Relaxed structures from a DFT study of HfCp(NMe2)3 adsorbed on bare Si0.5Ge0.5(100), with buckled dimers (p(2×2))

They can include metastable forms and reference structures, such as a clean host or a free molecule. Learned potentials proposed many of the starting structures, and made any amorphous part.

A slab (C11Ge28H39HfN3Si28), relaxed in r2SCAN+rVV10 with the first 32 atoms held:
110
Lattice="11.0667 0 0 0 11.0667 0 0 0 34" pbc="T T F"
H 3.598 0.842 5.015
H 9.121 0.841 5.006
H 4.704 1.916 5.021
H 10.257 1.954 5.036
H 0.807 3.582 5.037
H 6.372 3.599 5.017
H 1.93 4.685 5.029
H 7.483 4.721 5.046
H 9.133 6.326 5.044
H 3.584 6.371 5
H 4.724 7.489 5.036
H 10.237 7.505 5.044
H 0.831 9.102 5.049
H 6.342 9.119 5.042
H 1.928 10.234 5.017
H 7.467 10.225 5.018
Ge 2.767 0 5.959
Ge 8.3 0 5.959
Si 0 2.767 5.959
Ge 5.533 2.767 5.959
Ge 2.767 5.533 5.959
Si 8.3 5.533 5.959
Si 0 8.3 5.959
Si 5.533 8.3 5.959
Si 1.383 1.383 7.343
Ge 6.917 1.383 7.343
Si 4.15 4.15 7.343
Ge 9.683 4.15 7.343
Si 1.383 6.917 7.343
Si 6.917 6.917 7.343
Ge 4.15 9.683 7.343
Ge 9.683 9.683 7.343
Si 5.542 0 8.719
Si 2.72 2.826 8.677
Si 0.045 5.522 8.7
Ge 5.525 5.523 8.722
Ge 2.766 8.256 8.744
Si 8.242 8.33 8.678
Ge 0.016 0.022 8.766
Ge 8.351 2.715 8.786
Ge 4.114 1.416 10.001
Si 6.958 4.161 10.033
Ge 9.667 6.947 9.955
Si 1.361 4.14 10.136
Si 1.422 9.676 10.069
Si 9.736 1.368 10.233
Ge 4.151 6.886 10.243
Ge 6.886 9.684 10.169
Si 8.281 5.576 11.292
Ge 5.589 2.786 11.419
Ge 0.025 8.287 11.407
Si 2.783 11.059 11.37
Si 0.054 2.75 11.56
Si 5.527 8.298 11.619
Ge 8.368 11.022 11.647
Ge 2.676 5.5 11.671
Ge 9.606 4.236 12.729
Si 7.027 6.904 12.819
Si 1.49 1.311 12.852
Si 4.029 9.675 12.857
Ge 6.987 1.465 13.032
Ge 4.059 3.973 13.041
Si 9.655 9.465 12.967
Ge 1.262 6.993 13.071
Si 4.862 0.621 13.649
Si 6.164 4.883 13.579
Si 0.648 10.324 13.605
Si 10.313 6.047 14.112
Ge 7.924 3.376 14.335
Ge 3.166 2.133 14.512
Ge 8.61 7.835 14.477
Ge 2.351 8.809 14.469
H 9.729 1.441 14.852
H 1.481 4.694 14.871
H 0.323 3.37 15.033
H 8.667 0.183 15.512
C 0.708 4.269 15.525
C 9.501 0.864 15.752
N 10.674 5.242 15.761
H 10.378 0.218 15.953
H 1.007 6.791 16.226
H 6.001 4.046 16.45
H 1.174 3.99 16.467
H 7.348 6.387 16.461
C 0.122 6.311 16.661
H 10.419 7.072 16.8
N 9.225 1.712 16.882
Hf 9.204 3.761 17.036
C 6.706 4.377 17.197
C 7.404 5.606 17.208
H 0.515 1.866 17.494
H 0.397 5.883 17.623
H 8.09 0.284 17.958
C 9.001 0.892 18.061
H 9.838 0.196 18.221
H 1.704 2.909 18.285
C 7.078 3.645 18.344
C 0.678 2.514 18.353
N 10.765 3.592 18.408
C 8.2 5.642 18.374
H 6.719 2.663 18.609
H 8.84 6.458 18.673
H 8.909 1.506 18.958
C 8.003 4.427 19.078
H 0.639 1.901 19.265
H 1.051 4.767 19.533
C 0.014 4.4 19.571
H 10.433 5.269 19.662
H 8.462 4.146 20.012
H 10.997 3.812 20.499

A slab (C11Ge28H39HfN3Si28), relaxed in r2SCAN+rVV10 with the first 32 atoms held:
110
Lattice="11.0667 0 0 0 11.0667 0 0 0 34" pbc="T T F"
H 3.598 0.842 5.015
H 9.121 0.841 5.006
H 4.704 1.916 5.021
H 10.257 1.954 5.036
H 0.807 3.582 5.037
H 6.372 3.599 5.017
H 1.93 4.685 5.029
H 7.483 4.721 5.046
H 9.133 6.326 5.044
H 3.584 6.371 5
H 4.724 7.489 5.036
H 10.237 7.505 5.044
H 0.831 9.102 5.049
H 6.342 9.119 5.042
H 1.928 10.234 5.017
H 7.467 10.225 5.018
Ge 2.767 0 5.959
Ge 8.3 0 5.959
Si 0 2.767 5.959
Ge 5.533 2.767 5.959
Ge 2.767 5.533 5.959
Si 8.3 5.533 5.959
Si 0 8.3 5.959
Si 5.533 8.3 5.959
Si 1.383 1.383 7.343
Ge 6.917 1.383 7.343
Si 4.15 4.15 7.343
Ge 9.683 4.15 7.343
Si 1.383 6.917 7.343
Si 6.917 6.917 7.343
Ge 4.15 9.683 7.343
Ge 9.683 9.683 7.343
Si 5.533 -0.001 8.719
Si 2.717 2.826 8.676
Si 0.057 5.523 8.705
Ge 5.542 5.52 8.72
Ge 2.764 8.257 8.745
Si 8.243 8.325 8.688
Ge 0.005 0.027 8.762
Ge 8.351 2.709 8.778
Ge 4.097 1.406 9.998
Si 6.933 4.109 10.034
Ge 9.639 6.898 9.965
Si 1.4 9.671 10.06
Si 9.736 1.378 10.232
Si 1.383 4.16 10.15
Ge 4.178 6.905 10.228
Ge 6.888 9.695 10.172
Si 8.269 5.506 11.301
Ge 5.505 2.798 11.416
Ge 11.026 8.309 11.405
Si 2.749 11.051 11.361
Si 0.053 2.772 11.55
Si 5.53 8.321 11.631
Ge 8.317 0.017 11.652
Ge 2.786 5.481 11.671
Si 7.013 6.833 12.749
Si 1.508 1.385 12.836
Ge 9.605 4.171 12.823
Si 4.053 9.765 12.859
Ge 6.98 1.582 13.026
Ge 1.474 7.096 13.014
Si 9.635 9.559 12.984
Ge 4.247 4.063 13.082
Si 4.854 0.755 13.631
Si 10.439 6.234 13.605
Si 0.634 10.437 13.605
Si 6.244 5.081 14.111
Ge 8.675 7.72 14.27
Ge 3.148 2.258 14.495
Ge 7.986 3.306 14.547
Ge 2.346 8.942 14.476
H 6.565 9.779 14.83
H 4.768 7.434 14.92
H 3.781 6.002 15.261
C 4.611 6.62 15.63
N 5.852 5.822 15.777
C 6.737 9.757 15.896
H 8.919 10.164 16.052
H 4.815 4.003 16.206
H 9.992 5.644 16.183
C 7.977 9.973 16.543
H 4.304 7.038 16.592
H 11.064 7.776 16.586
C 5.538 4.678 16.68
H 4.704 9.354 16.717
H 6.443 4.113 16.902
H 8.394 5.319 16.859
C 5.758 9.52 16.895
Hf 7.298 7.552 16.984
C 9.37 5.791 17.086
N 9.227 7.189 17.419
C 10.501 7.847 17.533
H 5.114 5.045 17.611
H 10.375 8.902 17.77
H 9.809 5.199 17.901
C 7.771 9.852 17.931
C 6.402 9.583 18.152
H 0.055 7.388 18.314
H 4.589 7.576 18.611
N 6.505 6.676 18.691
H 8.524 9.934 18.7
H 5.937 9.444 19.114
H 8.268 5.709 19.324
C 5.194 6.931 19.25
H 4.626 6 19.404
H 6.784 4.772 19.586
C 7.216 5.786 19.588
H 5.267 7.413 20.239
H 7.163 6.152 20.624

A slab (C11Ge28H39HfN3Si28), relaxed in r2SCAN+rVV10 with the first 32 atoms held:
110
Lattice="11.0667 0 0 0 11.0667 0 0 0 34" pbc="T T F"
H 3.598 0.842 5.015
H 9.121 0.841 5.006
H 4.704 1.916 5.021
H 10.257 1.954 5.036
H 0.807 3.582 5.037
H 6.372 3.599 5.017
H 1.93 4.685 5.029
H 7.483 4.721 5.046
H 9.133 6.326 5.044
H 3.584 6.371 5
H 4.724 7.489 5.036
H 10.237 7.505 5.044
H 0.831 9.102 5.049
H 6.342 9.119 5.042
H 1.928 10.234 5.017
H 7.467 10.225 5.018
Ge 2.767 0 5.959
Ge 8.3 0 5.959
Si 0 2.767 5.959
Ge 5.533 2.767 5.959
Ge 2.767 5.533 5.959
Si 8.3 5.533 5.959
Si 0 8.3 5.959
Si 5.533 8.3 5.959
Si 1.383 1.383 7.343
Ge 6.917 1.383 7.343
Si 4.15 4.15 7.343
Ge 9.683 4.15 7.343
Si 1.383 6.917 7.343
Si 6.917 6.917 7.343
Ge 4.15 9.683 7.343
Ge 9.683 9.683 7.343
Si 2.719 2.825 8.675
Si 0.045 5.523 8.701
Ge 5.53 5.519 8.724
Ge 2.766 8.255 8.746
Si 8.243 8.331 8.676
Si 5.543 11.064 8.715
Ge 0.016 0.023 8.765
Ge 8.35 2.715 8.79
Ge 4.115 1.411 9.99
Si 6.961 4.159 10.045
Ge 9.666 6.949 9.953
Si 1.361 4.14 10.137
Si 1.419 9.677 10.068
Si 9.736 1.365 10.235
Ge 4.156 6.885 10.243
Ge 6.889 9.684 10.169
Si 8.287 5.583 11.298
Ge 5.569 2.784 11.414
Ge 0.019 8.297 11.408
Si 2.786 11.058 11.36
Si 0.055 2.745 11.563
Si 5.536 8.297 11.618
Ge 2.68 5.498 11.668
Ge 8.374 11.016 11.654
Ge 9.626 4.252 12.736
Si 1.495 1.302 12.848
Si 7.034 6.906 12.824
Si 4.039 9.682 12.846
Ge 6.992 1.478 13.024
Ge 4.053 3.966 13.037
Si 9.648 9.457 12.996
Ge 1.276 7.004 13.054
Si 4.875 0.623 13.648
Si 6.153 4.893 13.591
Si 0.654 10.308 13.601
Si 10.353 6.052 14.119
Ge 7.906 3.414 14.303
Ge 3.172 2.128 14.508
Ge 8.605 7.811 14.498
Ge 2.369 8.809 14.461
H 9.982 1.345 14.752
H 0.787 3.716 14.894
H 1.763 5.149 15.264
C 0.937 4.519 15.619
C 9.859 1.35 15.825
N 10.756 5.303 15.777
H 7.685 0.949 16.077
H 0.72 7.123 16.216
H 6.642 5.447 16.259
C 8.65 1.128 16.526
H 0.864 1.732 16.556
H 1.246 4.085 16.573
H 5.582 3.306 16.698
C 11.062 6.445 16.685
C 10.885 1.565 16.781
H 8.255 5.774 16.891
H 10.154 7.01 16.899
Hf 9.359 3.537 16.977
C 7.288 5.3 17.145
N 7.443 3.901 17.471
C 6.175 3.241 17.627
H 0.413 6.077 17.618
C 8.923 1.223 17.905
H 6.312 2.188 17.868
H 6.872 5.888 17.973
C 10.302 1.481 18.065
H 5.579 3.703 18.425
H 1.041 3.449 18.551
H 8.206 1.13 18.707
N 10.205 4.372 18.68
H 10.812 1.599 19.006
C 0.463 4.105 19.202
H 1.046 5.031 19.333
H 8.469 5.361 19.352
C 9.522 5.256 19.604
H 9.974 6.261 19.619
H 0.413 3.63 20.196
H 9.578 4.867 20.631

A slab (C11Ge28H39HfN3Si28), relaxed in r2SCAN+rVV10 with the first 32 atoms held:
110
Lattice="11.0667 0 0 0 11.0667 0 0 0 34" pbc="T T F"
H 3.598 0.842 5.015
H 9.121 0.841 5.006
H 4.704 1.916 5.021
H 10.257 1.954 5.036
H 0.807 3.582 5.037
H 6.372 3.599 5.017
H 1.93 4.685 5.029
H 7.483 4.721 5.046
H 9.133 6.326 5.044
H 3.584 6.371 5
H 4.724 7.489 5.036
H 10.237 7.505 5.044
H 0.831 9.102 5.049
H 6.342 9.119 5.042
H 1.928 10.234 5.017
H 7.467 10.225 5.018
Ge 2.767 0 5.959
Ge 8.3 0 5.959
Si 0 2.767 5.959
Ge 5.533 2.767 5.959
Ge 2.767 5.533 5.959
Si 8.3 5.533 5.959
Si 0 8.3 5.959
Si 5.533 8.3 5.959
Si 1.383 1.383 7.343
Ge 6.917 1.383 7.343
Si 4.15 4.15 7.343
Ge 9.683 4.15 7.343
Si 1.383 6.917 7.343
Si 6.917 6.917 7.343
Ge 4.15 9.683 7.343
Ge 9.683 9.683 7.343
Si 2.71 2.82 8.662
Si 0.043 5.519 8.694
Ge 5.548 5.526 8.726
Ge 2.773 8.259 8.747
Si 8.233 8.329 8.683
Si 5.537 11.063 8.719
Ge 0.013 0.026 8.768
Ge 8.349 2.718 8.793
Ge 9.643 6.916 9.948
Ge 4.095 1.412 9.978
Si 1.35 4.129 10.122
Si 6.953 4.148 10.062
Si 1.442 9.699 10.066
Si 9.725 1.361 10.244
Ge 4.196 6.915 10.24
Ge 6.881 9.683 10.183
Si 8.287 5.56 11.348
Ge 11.054 8.313 11.347
Ge 5.551 2.766 11.384
Si 2.801 11.061 11.388
Si 0.055 2.732 11.567
Ge 2.749 5.458 11.587
Si 5.528 8.338 11.684
Ge 8.331 11.04 11.672
Ge 9.6 4.141 12.838
Si 1.507 1.331 12.866
Si 7.043 6.908 12.86
Ge 1.419 7.015 12.929
Si 4.061 9.799 12.917
Ge 6.856 1.475 12.978
Ge 4.065 3.96 13.018
Si 9.666 9.48 12.963
Si 6.171 4.861 13.574
Si 10.405 6.205 13.636
Si 0.672 10.337 13.575
Si 4.948 0.587 14.149
Ge 7.813 3.3 14.383
Ge 2.346 8.789 14.393
Ge 3.091 2.241 14.549
Ge 8.742 7.755 14.474
H 6.957 9.846 14.83
H 9.454 0.938 15.046
H 5.47 8.989 15.242
C 6.195 9.729 15.6
H 8.451 10.785 15.835
N 5.52 11.036 15.848
C 9.235 0.469 16.016
H 3.707 9.97 16.212
H 10.12 2.935 16.254
H 10.122 10.968 16.336
H 4.955 3.461 16.506
H 6.655 9.346 16.514
C 4.317 10.749 16.682
H 3.708 0.579 16.78
N 8.832 1.454 17.002
C 9.878 2.428 17.199
H 7.441 4.234 17.159
Hf 6.899 1.128 17.406
C 5.493 3.196 17.407
H 10.797 1.943 17.557
H 4.615 10.381 17.665
C 6.793 3.621 17.766
H 9.582 3.183 17.924
H 9.051 10.123 18.086
H 4.028 1.91 18.489
C 5.003 2.369 18.452
H 8.077 8.731 18.569
N 7.069 10.588 18.66
C 8.282 9.79 18.778
C 7.116 3.037 19.011
C 6.007 2.27 19.44
H 8.048 3.14 19.545
H 5.837 9.07 19.459
C 6.112 10.119 19.644
H 5.193 10.706 19.635
H 8.694 9.85 19.795
H 5.95 1.705 20.356
H 6.531 10.166 20.66

A slab (C11Ge28H39HfN3Si28), relaxed in r2SCAN+rVV10 with the first 32 atoms held:
110
Lattice="11.0667 0 0 0 11.0667 0 0 0 34" pbc="T T F"
H 3.598 0.842 5.015
H 9.121 0.841 5.006
H 4.704 1.916 5.021
H 10.257 1.954 5.036
H 0.807 3.582 5.037
H 6.372 3.599 5.017
H 1.93 4.685 5.029
H 7.483 4.721 5.046
H 9.133 6.326 5.044
H 3.584 6.371 5
H 4.724 7.489 5.036
H 10.237 7.505 5.044
H 0.831 9.102 5.049
H 6.342 9.119 5.042
H 1.928 10.234 5.017
H 7.467 10.225 5.018
Ge 2.767 0 5.959
Ge 8.3 0 5.959
Si 0 2.767 5.959
Ge 5.533 2.767 5.959
Ge 2.767 5.533 5.959
Si 8.3 5.533 5.959
Si 0 8.3 5.959
Si 5.533 8.3 5.959
Si 1.383 1.383 7.343
Ge 6.917 1.383 7.343
Si 4.15 4.15 7.343
Ge 9.683 4.15 7.343
Si 1.383 6.917 7.343
Si 6.917 6.917 7.343
Ge 4.15 9.683 7.343
Ge 9.683 9.683 7.343
Si 2.704 2.833 8.672
Si 0.046 5.525 8.704
Ge 5.544 5.516 8.724
Ge 2.764 8.259 8.742
Si 8.251 8.315 8.683
Si 5.539 11.065 8.716
Ge 0.009 0.034 8.764
Ge 8.349 2.713 8.785
Ge 4.101 1.422 9.975
Ge 9.669 6.932 9.981
Si 6.972 4.151 10.052
Si 1.417 9.69 10.057
Si 9.735 1.381 10.241
Si 1.346 4.141 10.151
Ge 4.164 6.887 10.224
Ge 6.889 9.671 10.158
Si 8.327 5.527 11.338
Si 2.777 0.005 11.35
Ge 5.544 2.792 11.397
Ge 0.03 8.309 11.409
Si 0.026 2.767 11.6
Ge 2.708 5.499 11.647
Si 5.533 8.291 11.614
Ge 8.346 11.03 11.629
Si 1.488 1.33 12.84
Si 7.003 6.831 12.786
Si 4.046 9.706 12.83
Ge 9.593 4.204 12.891
Ge 6.946 1.468 12.984
Ge 4.057 3.982 13.05
Ge 1.348 7.029 13.025
Si 9.66 9.522 12.978
Si 4.836 0.658 13.64
Si 6.191 4.805 13.646
Si 0.67 10.349 13.603
Si 10.461 6.099 14.097
Ge 8.688 7.735 14.275
Ge 2.395 8.846 14.438
Ge 3.123 2.17 14.526
Ge 7.863 3.241 14.461
H 5.038 7.06 15.366
H 6.263 8.32 15.554
H 0.854 4.102 15.68
H 10.198 3.703 15.872
N 10.636 5.785 15.901
H 1.638 6.262 16.12
C 5.707 7.551 16.091
C 10.989 4.379 16.192
H 0.55 7.646 16.225
H 7.979 10.022 16.264
C 0.657 6.595 16.485
H 5.1 5.083 16.724
N 6.589 6.584 16.73
H 10.563 9.493 16.68
H 5.053 8.043 16.828
H 8.19 4.056 17.083
Hf 8.584 6.969 17.087
C 8.383 9.509 17.123
H 0.08 4.263 17.266
C 9.752 9.217 17.34
C 5.745 5.626 17.431
H 0.641 6.487 17.575
H 6.326 4.896 17.983
C 8.57 4.122 18.108
H 5.079 6.14 18.141
H 9.415 3.427 18.188
C 7.65 9.003 18.213
H 6.579 9.05 18.335
N 8.946 5.481 18.467
C 9.866 8.541 18.573
H 7.786 3.741 18.778
H 10.784 8.192 19.021
C 8.56 8.389 19.106
C 9.506 5.454 19.802
H 10.343 4.742 19.858
H 8.296 7.913 20.036
H 9.88 6.426 20.112
H 8.762 5.121 20.543

A slab (C11Ge28H39HfN3Si28), relaxed in r2SCAN+rVV10 with the first 32 atoms held:
110
Lattice="11.0667 0 0 0 11.0667 0 0 0 34" pbc="T T F"
H 3.598 0.842 5.015
H 9.121 0.841 5.006
H 4.704 1.916 5.021
H 10.257 1.954 5.036
H 0.807 3.582 5.037
H 6.372 3.599 5.017
H 1.93 4.685 5.029
H 7.483 4.721 5.046
H 9.133 6.326 5.044
H 3.584 6.371 5
H 4.724 7.489 5.036
H 10.237 7.505 5.044
H 0.831 9.102 5.049
H 6.342 9.119 5.042
H 1.928 10.234 5.017
H 7.467 10.225 5.018
Ge 2.767 0 5.959
Ge 8.3 0 5.959
Si 0 2.767 5.959
Ge 5.533 2.767 5.959
Ge 2.767 5.533 5.959
Si 8.3 5.533 5.959
Si 0 8.3 5.959
Si 5.533 8.3 5.959
Si 1.383 1.383 7.343
Ge 6.917 1.383 7.343
Si 4.15 4.15 7.343
Ge 9.683 4.15 7.343
Si 1.383 6.917 7.343
Si 6.917 6.917 7.343
Ge 4.15 9.683 7.343
Ge 9.683 9.683 7.343
Si 2.702 2.834 8.665
Si 0.043 5.522 8.703
Ge 5.549 5.518 8.723
Ge 2.771 8.258 8.748
Si 8.248 8.315 8.682
Si 5.541 11.061 8.718
Ge 0.002 0.034 8.754
Ge 8.347 2.719 8.797
Ge 4.097 1.423 9.963
Ge 9.655 6.922 9.977
Si 1.399 9.688 10.042
Si 1.348 4.139 10.144
Si 6.967 4.163 10.068
Si 9.732 1.367 10.243
Ge 4.185 6.886 10.232
Ge 6.897 9.671 10.167
Si 2.754 0.008 11.323
Ge 5.543 2.785 11.385
Si 8.321 5.537 11.372
Ge 0.02 8.3 11.38
Si 0.025 2.757 11.587
Ge 2.718 5.496 11.629
Si 5.556 8.294 11.637
Ge 8.35 11.02 11.654
Si 1.498 1.344 12.841
Si 4.021 9.726 12.78
Ge 9.599 4.186 12.88
Si 7.045 6.856 12.876
Ge 6.932 1.484 12.976
Ge 4.062 3.984 13.036
Ge 1.357 7.04 12.971
Si 9.699 9.5 12.983
Si 4.814 0.668 13.639
Si 6.192 4.801 13.637
Si 0.707 10.35 13.588
Si 10.659 5.918 14.154
Ge 8.855 7.662 14.351
Ge 2.419 8.828 14.403
H 6.382 9.551 14.359
Ge 3.118 2.193 14.534
Ge 7.862 3.251 14.479
H 10.645 3.273 15.358
C 6.219 9.566 15.424
N 0.191 5.263 15.641
H 5.374 7.541 15.812
H 6.981 0.507 16.011
C 11.036 3.924 16.14
H 1.128 7.068 16.17
C 5.712 8.492 16.2
C 6.541 10.629 16.299
H 0.272 9.968 16.408
H 0.917 3.496 16.49
C 0.894 6.091 16.598
H 10.033 1.014 16.662
Hf 8.102 8.709 16.812
H 1.845 5.622 16.884
H 7.111 6.034 16.897
H 10.323 3.905 16.979
H 10.625 8.463 16.983
C 10.712 9.539 17.203
N 9.402 10.166 17.261
C 9.504 0.52 17.491
H 0.305 6.244 17.514
H 8.519 0.976 17.579
C 5.744 8.88 17.556
C 6.275 10.195 17.62
H 8.365 5.083 17.67
C 7.702 5.946 17.816
N 8.462 7.158 18.066
H 0.192 9.629 18.153
H 10.068 0.732 18.41
H 5.432 8.28 18.397
H 6.434 10.77 18.521
H 7.014 5.713 18.643
H 9.911 6.205 19.264
C 9.228 7.066 19.287
H 9.821 7.968 19.441
H 8.575 6.934 20.163

A slab (C11Ge28H39HfN3Si28), relaxed in r2SCAN+rVV10 with the first 32 atoms held:
110
Lattice="11.0667 0 0 0 11.0667 0 0 0 34" pbc="T T F"
H 3.598 0.842 5.015
H 9.121 0.841 5.006
H 4.704 1.916 5.021
H 10.257 1.954 5.036
H 0.807 3.582 5.037
H 6.372 3.599 5.017
H 1.93 4.685 5.029
H 7.483 4.721 5.046
H 9.133 6.326 5.044
H 3.584 6.371 5
H 4.724 7.489 5.036
H 10.237 7.505 5.044
H 0.831 9.102 5.049
H 6.342 9.119 5.042
H 1.928 10.234 5.017
H 7.467 10.225 5.018
Ge 2.767 0 5.959
Ge 8.3 0 5.959
Si 0 2.767 5.959
Ge 5.533 2.767 5.959
Ge 2.767 5.533 5.959
Si 8.3 5.533 5.959
Si 0 8.3 5.959
Si 5.533 8.3 5.959
Si 1.383 1.383 7.343
Ge 6.917 1.383 7.343
Si 4.15 4.15 7.343
Ge 9.683 4.15 7.343
Si 1.383 6.917 7.343
Si 6.917 6.917 7.343
Ge 4.15 9.683 7.343
Ge 9.683 9.683 7.343
Si 2.711 2.824 8.68
Si 0.039 5.522 8.7
Ge 5.545 5.519 8.725
Ge 2.784 8.247 8.735
Si 8.243 8.321 8.694
Si 5.54 11.056 8.711
Ge 0.007 0.033 8.765
Ge 8.343 2.728 8.783
Ge 4.107 1.394 9.981
Ge 9.622 6.881 9.982
Si 1.421 9.664 10.03
Si 6.942 4.133 10.064
Si 1.352 4.159 10.142
Si 9.725 1.396 10.228
Ge 4.193 6.905 10.24
Ge 6.885 9.69 10.179
Ge 11.05 8.298 11.346
Si 2.767 11.038 11.341
Ge 5.506 2.786 11.395
Si 8.236 5.544 11.384
Ge 8.334 0.017 11.639
Si 0.021 2.785 11.572
Ge 2.749 5.483 11.632
Si 5.557 8.31 11.663
Si 1.508 1.37 12.787
Ge 9.597 4.221 12.902
Si 7.04 6.895 12.894
Si 9.696 9.55 12.897
Si 4.048 9.727 12.859
Ge 6.94 1.536 13.027
Ge 4.178 4.029 13.002
Ge 1.457 7.086 12.994
Si 4.815 0.706 13.638
Si 10.398 6.337 13.646
Si 0.674 10.416 13.563
Si 5.953 5.207 14.164
Ge 3.108 2.243 14.436
Ge 7.759 3.432 14.423
Ge 8.73 7.908 14.417
Ge 2.368 8.894 14.488
H 10.742 0.641 15.155
H 9.016 0.553 15.497
H 6.285 7.732 15.524
N 5.331 5.858 15.653
C 10.008 0.52 15.981
H 4.134 4.174 16.087
C 5.553 7.208 16.136
H 4.616 7.783 16.122
H 3.28 5.723 16.152
C 4.238 5.223 16.365
H 10.134 10.582 16.405
H 8.757 5.754 16.512
H 6.482 10.331 16.649
H 4.947 1.191 16.735
H 1.206 1.657 16.795
N 10.176 1.573 16.955
Hf 8.443 2.584 16.981
H 5.929 7.203 17.17
N 6.985 1.21 17.292
H 5.535 2.746 17.311
C 8.703 5.071 17.349
H 8.082 10.477 17.394
C 7.055 10.836 17.442
C 5.618 1.666 17.465
H 4.396 5.276 17.452
C 0.422 1.535 17.557
H 10.835 4.582 17.741
H 6.516 4.924 17.689
C 9.795 4.474 18.012
C 7.513 4.646 17.994
H 0.597 0.574 18.058
H 0.532 2.332 18.29
H 6.629 10.518 18.404
H 5.234 1.431 18.469
C 9.284 3.661 19.053
C 7.87 3.781 19.052
H 9.864 3.058 19.736
H 7.19 3.28 19.726
